Relaxed structures from a DFT study of HNMe2 adsorbed on 4H-SiC(0001), with one H on each top Si atom

They can include metastable forms and reference structures, such as a clean host or a free molecule. Learned potentials proposed many of the starting structures, and made any amorphous part.

A slab (C50H31NSi48), relaxed in r2SCAN+rVV10 with the first 36 atoms held:
130
Lattice="10.6518 0 0 -5.3259 9.2248 0 0 0 32" pbc="T T F"
H 0 0 5
H 5.326 0 5
H 2.663 1.537 5
H 7.989 1.537 5
H 0 3.075 5
H 5.326 3.075 5
H -2.663 4.612 5
H 2.663 4.612 5
H 0 6.15 5
H 5.326 6.15 5
H -2.663 7.687 5
H 2.663 7.687 5
C 0 0 6.098
C 5.326 0 6.098
C 2.663 1.537 6.098
C 7.989 1.537 6.098
C 0 3.075 6.098
C 5.326 3.075 6.098
C -2.663 4.612 6.098
C 2.663 4.612 6.098
C 0 6.15 6.098
C 5.326 6.15 6.098
C -2.663 7.687 6.098
C 2.663 7.687 6.098
Si 3.551 0 6.729
Si 8.877 0 6.729
Si 0.888 1.537 6.729
Si 6.213 1.537 6.729
Si -1.775 3.075 6.729
Si 3.551 3.075 6.729
Si 0.888 4.612 6.729
Si 6.213 4.612 6.729
Si -1.775 6.15 6.729
Si 3.551 6.15 6.729
Si -4.438 7.687 6.729
Si 0.888 7.687 6.729
C 3.551 0 8.617
C 8.877 0 8.617
C 0.888 1.537 8.617
C 6.214 1.537 8.617
C -1.775 3.075 8.617
C 3.551 3.075 8.617
C 0.888 4.612 8.617
C 6.214 4.612 8.617
C -1.775 6.15 8.617
C 3.551 6.15 8.617
C -4.438 7.687 8.617
C 0.889 7.687 8.617
Si 0 -0.001 9.247
Si 5.327 0 9.246
Si 2.664 1.537 9.246
Si 7.989 1.537 9.246
Si 0.001 3.075 9.246
Si 5.327 3.075 9.246
Si -2.662 4.612 9.245
Si 2.663 4.612 9.245
Si 0.001 6.15 9.246
Si 5.326 6.15 9.246
Si -2.662 7.687 9.245
Si 2.664 7.687 9.247
C 0.001 -0.001 11.13
C 5.327 0 11.129
C 2.664 1.537 11.129
C 7.99 1.537 11.129
C 0.001 3.075 11.129
C 5.327 3.075 11.129
C -2.662 4.612 11.129
C 2.664 4.612 11.129
C 0.001 6.149 11.129
C 5.327 6.15 11.13
C -2.662 7.687 11.129
C 2.664 7.687 11.13
Si 1.776 0 11.764
Si 7.103 0 11.764
Si -0.887 1.537 11.764
Si 4.439 1.537 11.763
Si 1.776 3.075 11.763
Si 7.102 3.075 11.764
Si -0.887 4.612 11.763
Si 4.439 4.612 11.763
Si -3.55 6.15 11.763
Si 1.777 6.15 11.764
Si -0.887 7.687 11.763
Si 4.439 7.687 11.769
C 1.777 -0.001 13.655
C 7.103 0 13.655
C -0.887 1.538 13.655
C 4.439 1.537 13.656
C 1.776 3.074 13.656
C 7.102 3.075 13.657
C -0.886 4.612 13.656
C 4.439 4.611 13.653
C -3.548 6.15 13.653
C 1.777 6.149 13.655
C -0.886 7.687 13.656
C 4.44 7.687 13.664
Si 0.002 0.001 14.278
Si 5.328 0 14.271
Si 2.664 1.536 14.271
Si 7.991 1.536 14.271
Si 0.001 3.074 14.271
Si 5.326 3.076 14.271
Si -2.662 4.614 14.271
Si 2.665 4.613 14.271
Si 0.003 6.149 14.271
Si 5.329 6.147 14.278
Si -2.662 7.687 14.27
Si 2.663 7.687 14.279
H 0.01 0.018 15.766
H 5.328 0 15.762
H 2.664 1.535 15.762
H 7.992 1.535 15.763
H 0 3.074 15.762
H 5.324 3.077 15.762
H -2.663 4.616 15.762
H 2.666 4.612 15.762
H 0.004 6.149 15.762
H 5.339 6.131 15.762
H -2.66 7.686 15.761
H 2.646 7.689 15.766
H 4.317 5.448 17.916
H 6.508 6.688 17.9
N 4.595 7.513 17.9
H 2.833 6.394 18.042
H -4.19 8.447 18.02
H 4.121 8.354 18.204
C 3.874 6.342 18.364
C 5.974 7.53 18.351
H 6.086 7.446 19.445
H 3.898 6.211 19.459

A slab (C50H31NSi48), relaxed in r2SCAN+rVV10 with the first 36 atoms held:
130
Lattice="10.6518 0 0 -5.3259 9.2248 0 0 0 32" pbc="T T F"
H 0 0 5
H 5.326 0 5
H 2.663 1.537 5
H 7.989 1.537 5
H 0 3.075 5
H 5.326 3.075 5
H -2.663 4.612 5
H 2.663 4.612 5
H 0 6.15 5
H 5.326 6.15 5
H -2.663 7.687 5
H 2.663 7.687 5
C 0 0 6.098
C 5.326 0 6.098
C 2.663 1.537 6.098
C 7.989 1.537 6.098
C 0 3.075 6.098
C 5.326 3.075 6.098
C -2.663 4.612 6.098
C 2.663 4.612 6.098
C 0 6.15 6.098
C 5.326 6.15 6.098
C -2.663 7.687 6.098
C 2.663 7.687 6.098
Si 3.551 0 6.729
Si 8.877 0 6.729
Si 0.888 1.537 6.729
Si 6.213 1.537 6.729
Si -1.775 3.075 6.729
Si 3.551 3.075 6.729
Si 0.888 4.612 6.729
Si 6.213 4.612 6.729
Si -1.775 6.15 6.729
Si 3.551 6.15 6.729
Si -4.438 7.687 6.729
Si 0.888 7.687 6.729
C 3.551 0 8.617
C 8.877 0 8.617
C 0.888 1.537 8.617
C 6.214 1.537 8.617
C -1.775 3.075 8.617
C 3.551 3.075 8.617
C 0.888 4.612 8.617
C 6.214 4.612 8.617
C -1.775 6.15 8.617
C 3.551 6.15 8.617
C -4.438 7.687 8.617
C 0.888 7.687 8.617
Si 0 0 9.246
Si 5.326 0 9.246
Si 2.663 1.537 9.246
Si 7.989 1.537 9.246
Si 0 3.075 9.246
Si 5.326 3.075 9.246
Si -2.663 4.612 9.245
Si 2.663 4.612 9.246
Si 0 6.15 9.246
Si 5.326 6.15 9.246
Si -2.663 7.687 9.246
Si 2.663 7.687 9.246
C 0 0 11.129
C 5.326 0 11.129
C 2.663 1.537 11.13
C 7.989 1.537 11.129
C 0 3.075 11.129
C 5.326 3.075 11.129
C -2.663 4.612 11.129
C 2.663 4.612 11.13
C 0 6.15 11.129
C 5.326 6.15 11.129
C -2.663 7.687 11.129
C 2.663 7.687 11.13
Si 1.775 0 11.764
Si 7.101 0 11.764
Si -0.888 1.537 11.763
Si 4.438 1.537 11.765
Si 1.776 3.075 11.764
Si 7.101 3.074 11.763
Si -0.887 4.612 11.762
Si 4.438 4.612 11.765
Si 1.776 6.15 11.764
Si -3.551 6.15 11.763
Si -0.888 7.688 11.763
Si 4.438 7.687 11.765
C 1.775 0 13.656
C 7.101 0 13.656
C -0.888 1.537 13.656
C 4.439 1.537 13.657
C 1.776 3.075 13.656
C 7.101 3.074 13.654
C -0.887 4.612 13.655
C 4.438 4.612 13.657
C 1.776 6.15 13.656
C -3.551 6.15 13.654
C -0.888 7.688 13.655
C 4.438 7.687 13.657
Si 0 0 14.274
Si 5.326 0 14.274
Si 2.663 1.537 14.274
Si 7.989 1.538 14.273
Si 0 3.074 14.269
Si 5.327 3.075 14.274
Si 2.663 4.612 14.275
Si 7.988 4.612 14.269
Si 5.327 6.15 14.274
Si 0 6.151 14.269
Si -2.663 7.687 14.273
Si 2.663 7.688 14.274
H -0.001 0.002 15.764
H 2.662 1.538 15.764
H 7.989 1.539 15.763
H 0.001 3.072 15.761
H 5.33 3.075 15.765
H 2.659 4.612 15.765
H 7.987 4.612 15.757
H 5.33 6.15 15.765
H 0.001 6.153 15.76
H -2.663 7.686 15.763
H 2.662 7.687 15.764
H -0.001 9.222 15.764
H -0.834 4.632 17.238
H 7.76 3.359 17.84
H -2.932 5.836 17.844
H -1.342 2.539 18.148
N -1.19 4.625 18.186
H -1.409 6.705 18.154
C -1.947 3.408 18.411
C -1.986 5.816 18.415
H 8.451 3.332 19.471
H -2.242 5.881 19.475

A slab (C50H31NSi48), relaxed in r2SCAN+rVV10 with the first 36 atoms held:
130
Lattice="10.6518 0 0 -5.3259 9.2248 0 0 0 32" pbc="T T F"
H 0 0 5
H 5.326 0 5
H 2.663 1.537 5
H 7.989 1.537 5
H 0 3.075 5
H 5.326 3.075 5
H -2.663 4.612 5
H 2.663 4.612 5
H 0 6.15 5
H 5.326 6.15 5
H -2.663 7.687 5
H 2.663 7.687 5
C 0 0 6.098
C 5.326 0 6.098
C 2.663 1.537 6.098
C 7.989 1.537 6.098
C 0 3.075 6.098
C 5.326 3.075 6.098
C -2.663 4.612 6.098
C 2.663 4.612 6.098
C 0 6.15 6.098
C 5.326 6.15 6.098
C -2.663 7.687 6.098
C 2.663 7.687 6.098
Si 3.551 0 6.729
Si 8.877 0 6.729
Si 0.888 1.537 6.729
Si 6.213 1.537 6.729
Si -1.775 3.075 6.729
Si 3.551 3.075 6.729
Si 0.888 4.612 6.729
Si 6.213 4.612 6.729
Si -1.775 6.15 6.729
Si 3.551 6.15 6.729
Si -4.438 7.687 6.729
Si 0.888 7.687 6.729
C 3.551 0 8.617
C 8.877 0 8.617
C 0.888 1.537 8.617
C 6.213 1.537 8.617
C -1.775 3.075 8.617
C 3.551 3.075 8.617
C 0.888 4.612 8.617
C 6.213 4.612 8.617
C -1.775 6.15 8.617
C 3.551 6.15 8.617
C -4.438 7.687 8.617
C 0.888 7.687 8.617
Si 0 0 9.246
Si 5.326 0 9.246
Si 2.663 1.537 9.246
Si 7.989 1.537 9.246
Si 0 3.075 9.246
Si 5.326 3.075 9.246
Si -2.663 4.612 9.246
Si 2.663 4.612 9.246
Si 0 6.15 9.246
Si 5.326 6.15 9.246
Si -2.663 7.687 9.246
Si 2.663 7.687 9.246
C 0 0 11.129
C 5.326 0 11.129
C 2.663 1.537 11.129
C 7.989 1.537 11.13
C 0 3.075 11.129
C 5.326 3.075 11.129
C -2.663 4.612 11.129
C 2.663 4.612 11.129
C 0 6.15 11.129
C 5.326 6.149 11.129
C -2.663 7.687 11.129
C 2.663 7.687 11.129
Si 1.775 -0.001 11.763
Si 7.101 0 11.765
Si -0.888 1.537 11.763
Si 4.438 1.537 11.764
Si 1.775 3.075 11.763
Si 7.101 3.075 11.765
Si -0.888 4.612 11.763
Si 4.438 4.612 11.764
Si -3.551 6.149 11.764
Si 1.775 6.15 11.764
Si -0.888 7.687 11.764
Si 4.438 7.687 11.763
C 1.775 -0.001 13.655
C 7.101 0 13.657
C -0.888 1.537 13.656
C 4.438 1.537 13.655
C 1.775 3.075 13.655
C 7.101 3.075 13.657
C -0.888 4.613 13.655
C 4.438 4.612 13.657
C -3.551 6.149 13.656
C 1.775 6.15 13.656
C -0.888 7.687 13.657
C 4.438 7.686 13.655
Si 5.325 0 14.274
Si 2.663 1.537 14.27
Si 7.989 1.537 14.275
Si 0 3.075 14.268
Si 5.325 3.074 14.274
Si -2.663 4.612 14.274
Si 2.663 4.613 14.273
Si 0 6.149 14.273
Si 5.326 6.149 14.273
Si -2.663 7.686 14.273
Si 2.662 7.687 14.274
Si -5.326 9.223 14.268
H 5.322 0.001 15.765
H 2.661 1.537 15.759
H 7.992 1.537 15.765
H -0.002 3.079 15.759
H 5.323 3.073 15.765
H -2.662 4.613 15.764
H 2.662 4.612 15.763
H 0 6.147 15.764
H 5.326 6.152 15.764
H -2.664 7.687 15.763
H 2.664 7.686 15.764
H 5.323 9.219 15.759
H 0.753 1.53 17.228
H 2.825 0.3 17.873
H 2.817 2.772 17.873
H 1.273 3.614 18.148
H -4.041 8.673 18.147
N 1.092 1.531 18.183
C 1.868 0.328 18.424
C 1.861 2.738 18.424
H 2.101 0.257 19.489
H 2.093 2.81 19.489

A slab (C50H31NSi48), relaxed in r2SCAN+rVV10 with the first 36 atoms held:
130
Lattice="10.6518 0 0 -5.3259 9.2248 0 0 0 32" pbc="T T F"
H 0 0 5
H 5.326 0 5
H 2.663 1.537 5
H 7.989 1.537 5
H 0 3.075 5
H 5.326 3.075 5
H -2.663 4.612 5
H 2.663 4.612 5
H 0 6.15 5
H 5.326 6.15 5
H -2.663 7.687 5
H 2.663 7.687 5
C 0 0 6.098
C 5.326 0 6.098
C 2.663 1.537 6.098
C 7.989 1.537 6.098
C 0 3.075 6.098
C 5.326 3.075 6.098
C -2.663 4.612 6.098
C 2.663 4.612 6.098
C 0 6.15 6.098
C 5.326 6.15 6.098
C -2.663 7.687 6.098
C 2.663 7.687 6.098
Si 3.551 0 6.729
Si 8.877 0 6.729
Si 0.888 1.537 6.729
Si 6.213 1.537 6.729
Si -1.775 3.075 6.729
Si 3.551 3.075 6.729
Si 0.888 4.612 6.729
Si 6.213 4.612 6.729
Si -1.775 6.15 6.729
Si 3.551 6.15 6.729
Si -4.438 7.687 6.729
Si 0.888 7.687 6.729
C 3.551 0 8.617
C 8.877 0 8.617
C 0.888 1.537 8.617
C 6.214 1.537 8.617
C -1.775 3.075 8.617
C 3.551 3.075 8.617
C 0.888 4.612 8.617
C 6.214 4.612 8.617
C -1.775 6.15 8.617
C 3.551 6.15 8.617
C -4.438 7.687 8.617
C 0.888 7.687 8.617
Si 0.001 -0.001 9.246
Si 5.326 0 9.246
Si 2.663 1.537 9.246
Si 7.989 1.537 9.245
Si 0 3.075 9.245
Si 5.326 3.075 9.246
Si -2.663 4.612 9.245
Si 2.663 4.612 9.246
Si 0 6.15 9.246
Si 5.326 6.149 9.246
Si -2.663 7.687 9.246
Si 2.663 7.687 9.246
C 0.001 -0.001 11.129
C 5.326 0 11.13
C 2.664 1.537 11.129
C 7.989 1.537 11.129
C 0 3.075 11.129
C 5.326 3.075 11.13
C -2.663 4.612 11.129
C 2.664 4.612 11.129
C 0.001 6.15 11.129
C 5.326 6.149 11.13
C -2.663 7.687 11.129
C 2.663 7.687 11.129
Si 1.776 0 11.764
Si 7.101 -0.001 11.764
Si -0.887 1.537 11.762
Si 4.439 1.537 11.765
Si 1.776 3.075 11.763
Si 7.101 3.075 11.763
Si -0.887 4.612 11.762
Si 4.439 4.612 11.765
Si -3.55 6.15 11.764
Si 1.776 6.149 11.764
Si -0.887 7.687 11.764
Si 4.439 7.687 11.764
C 1.776 0 13.656
C 7.101 -0.001 13.656
C -0.887 1.536 13.654
C 4.439 1.537 13.657
C 1.776 3.075 13.654
C 7.102 3.075 13.656
C -0.887 4.612 13.654
C 4.439 4.612 13.657
C -3.55 6.15 13.656
C 1.776 6.149 13.657
C -0.887 7.687 13.656
C 4.439 7.687 13.656
Si 5.326 0 14.274
Si 2.663 1.537 14.274
Si 7.99 1.537 14.269
Si 0.001 3.075 14.268
Si 5.326 3.075 14.275
Si -2.662 4.612 14.269
Si 2.663 4.612 14.274
Si 0.001 6.15 14.273
Si 5.326 6.149 14.274
Si -2.662 7.687 14.274
Si 2.664 7.687 14.274
Si -5.325 9.224 14.273
H 2.66 1.539 15.765
H 7.989 1.535 15.761
H 0 3.075 15.757
H 5.33 3.075 15.765
H -2.662 4.614 15.761
H 2.66 4.61 15.765
H -0.001 6.148 15.763
H 5.327 6.15 15.764
H -2.662 7.686 15.764
H 2.664 7.688 15.764
H 0.001 9.223 15.764
H 5.326 9.223 15.762
H 8.861 3.07 17.276
H 0.28 1.785 17.814
H 0.328 4.257 17.847
H 9.386 0.964 18.142
N -1.41 3.049 18.214
H -1.183 5.128 18.202
C -0.652 1.827 18.405
C -0.604 4.235 18.439
H -0.376 1.734 19.459
H -0.323 4.286 19.494
